Relaxed crystal structures

Cs2CoCl6 (Fm-3m), relaxed in r2SCAN+U+rVV10:
{"group": "Fm-3m", "cell": {"a": 10.032}, "sites": [["Cs", "8c", 0.25, 0.25, 0.25], ["Co", "4a", 0, 0, 0], ["Cl", "24e", 0.2247, 0, 0]]}

CsCoCl4 (I41/a), relaxed in r2SCAN+U+rVV10:
{"group": "I4_1/a", "origin": 2, "cell": {"a": 6.718, "c": 17.299}, "sites": [["Cs", "4b", 0, 0.25, 0.625], ["Co", "4a", 0, 0.25, 0.125], ["Cl", "16f", 0.0861, 0.0054, 0.2004]]}

Co2Cl5 (C2/m), relaxed in r2SCAN+U+rVV10:
{"group": "C2/m", "cell": {"a": 6.056, "b": 16.92, "c": 6.029, "beta": 108.79}, "sites": [["Co", "4g", 0, 0.1934, 0], ["Co", "4g", 0, 0.4026, 0], ["Cl", "4i", 0.2135, 0.5, 0.2222], ["Cl", "8j", 0.2659, 0.1011, 0.2277], ["Cl", "8j", 0.2301, 0.3066, 0.2292]]}

Cs3Co2Cl9 (P-3m1), relaxed in r2SCAN+U+rVV10:
{"group": "P-3m1", "cell": {"a": 7.02, "c": 8.724}, "sites": [["Cs", "1a", 0, 0, 0], ["Cs", "2d", "1/3", "2/3", 0.6564], ["Co", "2d", "1/3", "2/3", 0.1703], ["Cl", "3e", 0.5, 0, 0], ["Cl", "6i", 0.1749, 0.8251, 0.3126]]}
